Relaxed crystal structures

Pt3PbB (P4mm), relaxed in r2SCAN:
{"group": "P4mm", "cell": {"a": 3.933, "c": 5.276}, "sites": [["Pb", "1a", 0, 0, 0], ["Pt", "1b", 0.5, 0.5, 0.0632], ["Pt", "2c", 0.5, 0, 0.4859], ["B", "1b", 0.5, 0.5, 0.6661]]}

MgPt3B (P4mm), relaxed in r2SCAN:
{"group": "P4mm", "cell": {"a": 3.938, "c": 4.756}, "sites": [["Mg", "1a", 0, 0, 0], ["Pt", "1b", 0.5, 0.5, 0.0847], ["Pt", "2c", 0.5, 0, 0.4994], ["B", "1b", 0.5, 0.5, 0.6688]]}
